Relaxed crystal structures

LiSi3P3 (Pbam), relaxed in r2SCAN:
{"group": "Pbam", "cell": {"a": 9.83, "b": 16.999, "c": 3.528}, "sites": [["Li", "4h", 0.8399, 0.2027, 0.5], ["Si", "4g", 0.1141, 0.0152, 0], ["Si", "4g", 0.1777, 0.1471, 0], ["Si", "4h", 0.4023, 0.0383, 0.5], ["P", "4h", 0.2159, 0.9551, 0.5], ["P", "4g", 0.4073, 0.1214, 0], ["P", "4h", 0.1122, 0.2179, 0.5]]}

LiSi3P3 (Pbam), relaxed in r2SCAN:
{"group": "Pbam", "cell": {"a": 9.826, "b": 17.914, "c": 3.491}, "sites": [["Li", "4g", 0.9209, 0.239, 0], ["Si", "4g", 0.114, 0.0166, 0], ["Si", "4g", 0.1791, 0.1426, 0], ["Si", "4h", 0.4026, 0.0368, 0.5], ["P", "4h", 0.2171, 0.9592, 0.5], ["P", "4g", 0.4091, 0.1159, 0], ["P", "4h", 0.1331, 0.2158, 0.5]]}

Si2BP (I212121), relaxed in r2SCAN:
{"group": "I2_12_12_1", "cell": {"a": 4.983, "b": 4.998, "c": 9.885}, "sites": [["P", "4a", 0.2049, 0, 0.25], ["Si", "4b", 0.25, 0.554, 0], ["B", "4c", 0, 0.25, 0.3706], ["Si", "4c", 0, 0.25, 0.8777]]}

GeSi7 (P1), relaxed in r2SCAN:
{"group": "P1", "cell": {"a": 6.698, "b": 10.231, "c": 10.231, "alpha": 81.78, "beta": 83.73, "gamma": 70.9}, "sites": [["Ge", "1a", 0, 0, 0], ["Si", "1a", 0.0005, 0.2505, 0.2499], ["Si", "1a", 0.0013, 0.8745, 0.3752], ["Ge", "1a", 0.3735, 0.6723, 0.7351], ["Si", "1a", 0.373, 0.4253, 0.4839], ["Si", "1a", 0.3744, 0.0448, 0.6111], ["Si", "1a", 0.4959, 0.4357, 0.6875], ["Ge", "1a", 0.4999, 0.1879, 0.4369], ["Si", "1a", 0.8743, 0.7351, 0.5463], ["Ge", "1a", 0.8754, 0.3587, 0.6717], ["Si", "1a", -0.0001, 0.6251, 0.1255], ["Si", "1a", 0.0006, 0.3757, 0.8778], ["Si", "1a", 0.374, 0.2962, 0.8599], ["Si", "1a", 0.3741, 0.5471, 0.1108], ["Si", "1a", 0.374, 0.1722, 0.231], ["Si", "1a", 0.3751, 0.7974, 0.3585], ["Si", "1a", 0.3801, 0.9205, 0.9849], ["Si", "1a", 0.5012, 0.8135, 0.5602], ["Si", "1a", 0.4993, 0.3138, 0.0618], ["Si", "1a", 0.4989, 0.0622, 0.8128], ["Si", "1a", 0.5002, 0.9377, 0.1876], ["Si", "1a", 0.501, 0.5633, 0.3126], ["Si", "1a", 0.5017, 0.6868, 0.9408], ["Si", "1a", 0.8727, 0.2374, 0.0481], ["Si", "1a", 0.8718, 0.9843, 0.7945], ["Si", "1a", 0.8736, 0.8577, 0.1745], ["Si", "1a", 0.8753, 0.4845, 0.2964], ["Si", "1a", 0.8749, 0.6096, 0.9231], ["Si", "1a", 0.8801, 0.1081, 0.4207], ["Si", "1a", -0.0064, 0.7508, 0.7503], ["Si", "1a", 0.0001, 0.5026, 0.4976], ["Si", "1a", 0.0021, 0.1213, 0.6239]]}
